Relaxed structures: La4CuO7

In La4CuO7, one La atom in 12 (8-fold site) was replaced by Ba or Hf. All runs used one cell of 36 atoms, in which the atoms and the lattice relaxed.

La4CuO7 (C2/m), relaxed in HSE12s:
{"group": "C2/m", "cell": {"a": 13.274, "b": 4.042, "c": 9.183, "beta": 133.05}, "sites": [["Cu", "2a", 0, 0, 0], ["La", "4i", 0.0828, 0.5, 0.3836], ["La", "4i", 0.2445, 0.5, 0.1519], ["O", "2b", 0, 0.5, 0], ["O", "4i", 0.0836, 0, 0.896], ["O", "4i", 0.1335, 0.5, 0.701], ["O", "4i", 0.204, 0, 0.5554]]}

Ba substituting for La (8-fold site) in La4CuO7 (C2/m), 1 in 12, relaxed in r2SCAN:
36
Lattice="6.7933 -6.0372 0.0457 -6.7933 -6.0372 -0.0457 -0.3713 6.0372 -6.7887" pbc="T T T"
Cu -0.365 -2.026 -6.75
O -0.419 0 -6.675
Cu -0.365 2.026 -6.75
O -2.101 -2.066 -6.1
O -2.101 2.066 -6.1
O 4.701 0 -6.046
La 1.981 -4.006 -5.764
La -4.812 -2.031 -5.81
La 1.977 0 -5.734
O -3.955 0 -4.978
O -4.052 -4.043 -4.785
O 2.741 -1.994 -4.739
La -1.709 -4.027 -4.185
La -1.696 0 -4.181
La 5.085 -2.01 -4.139
O -6.065 -2.126 -3.954
O 0.728 -3.912 -3.909
O 0.798 0 -3.784
O -1.311 -6.037 -3.014
O -1.16 -2.021 -2.992
O 5.633 -4.016 -2.946
La -5.472 -4.021 -2.664
La 1.322 -2.016 -2.618
Ba 1.314 -6.037 -2.542
O 3.852 -6.037 -1.975
O -3.128 -4.009 -1.989
O 3.665 -2.029 -1.944
La -2.391 -6.037 -1.02
La 4.464 -4.034 -0.993
La -2.33 -2.004 -1.039
O -5.067 -6.037 -0.778
O 1.763 -8.071 -0.587
O 1.763 -4.003 -0.587
O 0.012 -10.081 -0.052
O 0.012 -1.993 -0.052
Cu 0.005 0 -0.024

Ba substituting for La (8-fold site) in La4CuO7 (C2/m), 1 in 12, relaxed in PBEsol:
36
Lattice="6.7115 -5.9988 0.053 -6.7115 -5.9988 -0.053 -0.3746 5.9988 -6.7281" pbc="T T T"
Cu -0.367 -2.012 -6.689
Cu -0.367 2.012 -6.689
O -0.43 0 -6.609
O -2.101 -2.052 -6.043
O 4.618 0 -5.979
O -2.101 2.052 -6.043
La -4.753 -2.017 -5.764
La 1.959 -3.982 -5.711
La 1.955 0 -5.684
O -3.926 0 -4.92
O -4.022 -4.016 -4.738
O 2.689 -1.983 -4.685
La -1.695 -4.001 -4.144
La 5.017 -1.998 -4.091
La -1.677 0 -4.144
O 0.713 -3.892 -3.865
O -5.998 -2.107 -3.918
O 0.783 0 -3.747
O -1.294 -5.999 -2.991
O -1.146 -2.006 -2.97
O 5.566 -3.993 -2.917
La -5.41 -3.995 -2.649
La 1.302 -2.003 -2.596
Ba 1.297 -5.999 -2.523
O 3.809 -5.999 -1.959
O -3.079 -3.983 -1.992
O 3.632 -2.016 -1.938
La -2.371 -5.999 -1.014
La 4.402 -4.008 -0.977
La -2.31 -1.991 -1.03
O -4.988 -5.999 -0.781
O 1.76 -8.018 -0.587
O 1.76 -3.979 -0.587
O 0.015 -10.011 -0.054
O 0.015 -1.986 -0.054
Cu 0.004 0 -0.022

Hf substituting for La (8-fold site) in La4CuO7 (C2/m), 1 in 12, relaxed in r2SCAN:
36
Lattice="6.5012 -6.1263 -0.0617 -6.5012 -6.1263 0.0617 -0.2459 6.1263 -6.8232" pbc="T T T"
Cu 6.248 0 -6.883
O -0.304 -4.16 -6.789
Cu -0.263 -2.098 -6.778
Cu -0.263 2.098 -6.778
O -0.304 4.16 -6.789
O -0.307 0 -6.599
O 4.437 0 -6.181
O -2.084 -2.075 -6.089
O -2.084 2.075 -6.089
La 1.963 0 -5.871
La 1.988 -4.032 -5.815
La -4.513 -2.094 -5.753
O -3.884 -4.104 -4.676
O 2.617 -2.022 -4.738
O -3.962 0 -4.649
La 4.938 -2.042 -4.286
La -1.472 0 -4.349
La -1.563 -4.084 -4.224
O 0.839 0 -3.771
O 0.956 -4.207 -3.679
O -5.545 -1.919 -3.617
Hf 1.39 -6.126 -3.062
O 5.403 -4.128 -3.148
O -1.098 -1.998 -3.086
O -0.787 -6.126 -3.021
La 1.351 -2.01 -2.599
La -5.15 -4.117 -2.537
O 3.72 -2.011 -2.153
O -2.781 -4.115 -2.091
O 3.113 -6.126 -1.998
La -2.113 -6.126 -1.073
La 4.223 -4.091 -1.142
La -2.279 -2.036 -1.08
O -4.677 -6.126 -0.693
O 1.792 -8.349 -0.629
O 1.792 -3.904 -0.629

Hf substituting for La (8-fold site) in La4CuO7 (C2/m), 1 in 12, relaxed in PBEsol:
36
Lattice="6.4498 -6.0765 -0.0462 -6.4498 -6.0765 0.0462 -0.2595 6.0765 -6.7464" pbc="T T T"
O -0.307 -4.106 -6.724
Cu -0.28 -2.063 -6.696
Cu -0.28 2.063 -6.696
O -0.307 4.106 -6.724
O -0.335 0 -6.514
O 4.389 0 -6.094
O -2.089 -2.059 -6.013
O -2.089 2.059 -6.013
La 1.957 -3.993 -5.751
La 1.93 0 -5.791
La -4.492 -2.083 -5.704
O 2.58 -2.007 -4.674
O -3.87 -4.07 -4.627
O -3.953 0 -4.628
La -1.493 0 -4.274
La -1.558 -4.055 -4.179
La 4.892 -2.021 -4.225
O 0.814 0 -3.721
O 0.933 -4.17 -3.638
O -5.517 -1.907 -3.592
O 5.365 -4.082 -3.101
O -1.085 -1.995 -3.055
O -0.799 -6.076 -2.985
Hf 1.377 -6.076 -3.011
La 1.329 -1.995 -2.563
La -5.12 -4.082 -2.517
O -2.768 -4.076 -2.069
O 3.682 -2 -2.116
O 3.159 -6.076 -2.026
La -2.116 -6.076 -1.055
La 4.193 -4.061 -1.113
La -2.257 -2.016 -1.067
O -4.634 -6.076 -0.711
O 1.778 -8.234 -0.63
O 1.778 -3.919 -0.63
Cu 0.001 0 -0.004

Hf substituting for La (8-fold site) in La4CuO7 (C2/m), 1 in 12, relaxed in HSE06:
36
Lattice="6.4532 -6.1665 -0.0899 -6.4532 -6.1665 0.0899 -0.2147 6.1665 -6.8447" pbc="T T T"
Cu 6.224 0 -6.921
O -0.274 -4.305 -6.811
Cu -0.219 -2.151 -6.829
Cu -0.219 2.151 -6.829
O -0.274 4.305 -6.811
O -0.289 0 -6.54
O 4.455 0 -6.238
O -2.066 -2.155 -6.135
O -2.066 2.155 -6.135
La 1.964 0 -5.892
La 2.008 -4.059 -5.83
La -4.445 -2.107 -5.74
O 2.598 -2.016 -4.77
O -3.855 -4.15 -4.68
O -3.884 0 -4.629
La -1.406 0 -4.371
La 4.912 -2.066 -4.302
La -1.542 -4.1 -4.212
O 0.87 0 -3.763
O 0.966 -4.232 -3.699
O -5.487 -1.934 -3.609
O 5.357 -4.163 -3.19
Hf 1.387 -6.167 -3.097
O -1.097 -2.003 -3.101
O -0.764 -6.167 -3.026
La 1.363 -2.03 -2.631
La -5.09 -4.137 -2.541
O 3.727 -1.995 -2.2
O -2.727 -4.171 -2.11
O 3.007 -6.167 -1.915
La 4.182 -4.093 -1.17
La -2.058 -6.167 -1.067
La -2.271 -2.073 -1.08
O 1.813 -8.524 -0.666
O 1.813 -3.81 -0.666
O -4.666 -6.167 -0.625

Hf substituting for La (8-fold site) in La4CuO7 (C2/m), 1 in 12, relaxed in HSE12s:
36
Lattice="6.4433 -6.1736 -0.0969 -6.4433 -6.1736 0.0969 -0.2067 6.1736 -6.8175" pbc="T T T"
Cu -0.241 -6.174 -6.77
O -0.285 -4.365 -6.738
O -0.285 4.365 -6.738
O -0.264 0 -6.516
O 4.473 0 -6.198
O -2.058 -2.156 -6.128
O -2.058 2.156 -6.128
La 1.976 0 -5.881
La 2.014 -4.08 -5.808
La -4.429 -2.093 -5.711
O 2.598 -2.019 -4.782
O -3.845 -4.155 -4.685
O -3.853 0 -4.57
La -1.379 0 -4.371
La 4.914 -2.071 -4.303
La -1.529 -4.102 -4.206
O 0.971 -4.243 -3.682
O 0.882 0 -3.748
O -5.472 -1.93 -3.585
O 5.344 -4.171 -3.182
Hf 1.385 -6.174 -3.068
O -1.099 -2.003 -3.085
O -0.747 -6.174 -3.013
La 1.367 -2.041 -2.632
La -5.077 -4.132 -2.535
O 3.729 -1.979 -2.212
O -2.715 -4.195 -2.115
O 2.947 -6.174 -1.822
La 4.169 -4.072 -1.167
La -2.032 -6.174 -1.063
La -2.274 -2.102 -1.07
O 1.816 -8.616 -0.71
O 1.816 -3.732 -0.71
O -4.708 -6.174 -0.568
Cu 0.01 -8.322 -0.018
Cu 0.01 -4.025 -0.018
